Relaxed structures: P-43m Cu3TaSe4(110) on Pnma LaScO3(100)

1 cell of Cu3TaSe4(110) on 1 of LaScO3(100), with [001] along [001]; the film is strained by +1.7% and +0.9% in the plane and −0.9% along its normal. The learned potential PET-MAD placed the film on the substrate, for up to three pairs of terminations. DFT then relaxed up to 6 Å on each side of the interface, with the rest of the substrate held and the rest of the film rigid, and the same atoms of each slab alone.

The interface (15 Cu, 14 La, 42 O, 14 Sc, 20 Se and 5 Ta atoms), relaxed in r2SCAN+rVV10:
110
Lattice="5.6724 0 0 0 8.0829 0 0 0 53.76" pbc="T T F"
O 3.719 0.116 6.633
O 3.719 3.926 6.63
O 0.506 2.023 7.264
La 2.951 6.065 7.349
Sc 5.505 0.099 7.571
Sc 5.503 3.946 7.569
O 5.271 6.064 7.649
La 2.805 2.026 7.661
O 1.635 4.442 8.666
O 1.635 7.681 8.667
O 4.559 0.4 9.285
O 4.556 3.637 9.283
La 0.1 6.063 10.111
O 2.276 2.022 10.183
Sc 2.808 0.011 10.373
Sc 2.808 4.032 10.374
O 3.377 6.063 10.505
La 5.62 2.022 10.685
O 1.157 4.469 11.57
O 1.157 7.655 11.57
O 3.993 0.427 12.103
O 3.993 3.614 12.103
La 2.774 6.062 13.03
O 0.564 2.021 13.095
Sc 0 0 13.283
Sc 0 4.041 13.283
La 2.898 2.021 13.537
O 5.108 6.062 13.471
O 1.679 4.469 14.464
O 1.679 7.655 14.464
O 4.516 0.427 14.996
O 4.516 3.614 14.996
La 0.062 6.062 15.922
O 2.272 2.021 15.989
Sc 2.836 0 16.176
Sc 2.836 4.041 16.176
La 5.61 2.021 16.43
O 3.4 6.062 16.364
O 1.157 4.469 17.357
O 1.157 7.655 17.357
O 3.993 0.427 17.889
O 3.993 3.614 17.889
La 2.774 6.062 18.816
O 0.564 2.021 18.881
Sc 0 0 19.069
Sc 0 4.041 19.069
La 2.898 2.021 19.323
O 5.108 6.062 19.257
O 1.679 4.469 20.25
O 1.679 7.655 20.25
O 4.504 0.411 20.778
O 4.507 3.627 20.772
La 0.05 6.069 21.671
O 2.297 2.022 21.803
Sc 2.843 0.004 21.982
Sc 2.852 4.035 21.96
O 3.375 6.061 22.143
La 5.596 2.019 22.227
O 1.118 4.437 23.06
O 1.102 7.699 23.079
O 3.996 0.411 23.716
O 4.008 3.643 23.717
O 0.474 2.025 24.628
La 2.865 6.002 24.603
Sc 0.163 4.117 24.782
Sc 0.072 8.009 24.781
O 5.163 6.05 24.988
La 2.766 2.068 25.125
O 1.928 4.19 25.718
O 1.883 7.88 25.749
Se 4.74 0.943 27.48
Cu 1.872 7.617 27.542
Ta 3.272 0.942 29.417
Se 1.933 2.942 29.373
Cu 0.467 1.017 29.489
Se 1.79 7.032 29.703
Se 4.699 1.002 31.427
Cu 3.287 2.984 31.37
Se 4.74 4.977 31.397
Cu 3.436 7.039 31.491
Se 1.911 2.979 33.388
Cu 0.487 4.968 33.39
Ta 3.323 4.973 33.389
Se 1.903 6.962 33.391
Se 4.742 0.931 35.335
Cu 3.347 2.952 35.36
Se 4.741 4.972 35.382
Cu 3.349 6.994 35.356
Cu 0.487 0.927 37.327
Ta 3.323 0.931 37.327
Se 1.903 2.92 37.328
Se 1.911 7.02 37.326
Se 4.741 0.93 39.319
Cu 3.349 2.952 39.294
Se 4.742 4.973 39.272
Cu 3.347 6.994 39.297
Se 1.911 2.979 41.263
Cu 0.487 4.968 41.264
Ta 3.323 4.973 41.264
Se 1.903 6.962 41.266
Se 4.717 0.975 43.224
Cu 3.393 7.019 43.194
Cu 3.285 2.98 43.26
Se 4.74 4.971 43.255
Se 1.9 6.968 45.106
Cu 0.498 0.908 45.171
Ta 3.326 0.944 45.238
Se 1.909 2.889 45.259
Cu 3.565 6.917 46.724
Se 4.817 0.711 47.19

The strained slab of P-43m Cu3TaSe4(110) alone (15 Cu, 20 Se and 5 Ta atoms), relaxed in r2SCAN+rVV10:
40
Lattice="5.6724 0 0 0 8.0829 0 0 0 33.6" pbc="T T F"
Se 4.782 1.207 7.057
Cu 0.536 7.76 8
Se 2.347 6.674 8.764
Ta 3.306 0.865 8.948
Se 2.078 2.97 8.925
Cu 0.18 1.718 9.215
Cu 3.335 2.926 10.952
Se 4.772 4.934 10.963
Cu 3.324 6.92 10.95
Se 4.634 0.898 11.053
Se 1.925 2.955 12.942
Cu 0.501 4.945 12.943
Ta 3.337 4.949 12.943
Se 1.917 6.938 12.944
Se 4.756 0.908 14.888
Cu 3.361 2.929 14.913
Se 4.755 4.949 14.935
Cu 3.363 6.97 14.91
Cu 0.501 0.903 16.881
Ta 3.337 0.908 16.88
Se 1.917 2.897 16.882
Se 1.925 6.997 16.879
Cu 3.363 2.929 18.847
Se 4.756 4.949 18.826
Se 4.755 0.907 18.873
Cu 3.361 6.97 18.851
Se 1.925 2.955 20.817
Cu 0.501 4.945 20.818
Ta 3.337 4.949 20.818
Se 1.917 6.938 20.819
Cu 3.407 6.995 22.747
Se 4.731 0.951 22.777
Cu 3.299 2.957 22.814
Se 4.754 4.947 22.809
Cu 0.512 0.884 24.725
Se 1.914 6.945 24.66
Ta 3.34 0.92 24.792
Se 1.923 2.866 24.812
Cu 3.579 6.894 26.277
Se 4.831 0.688 26.744
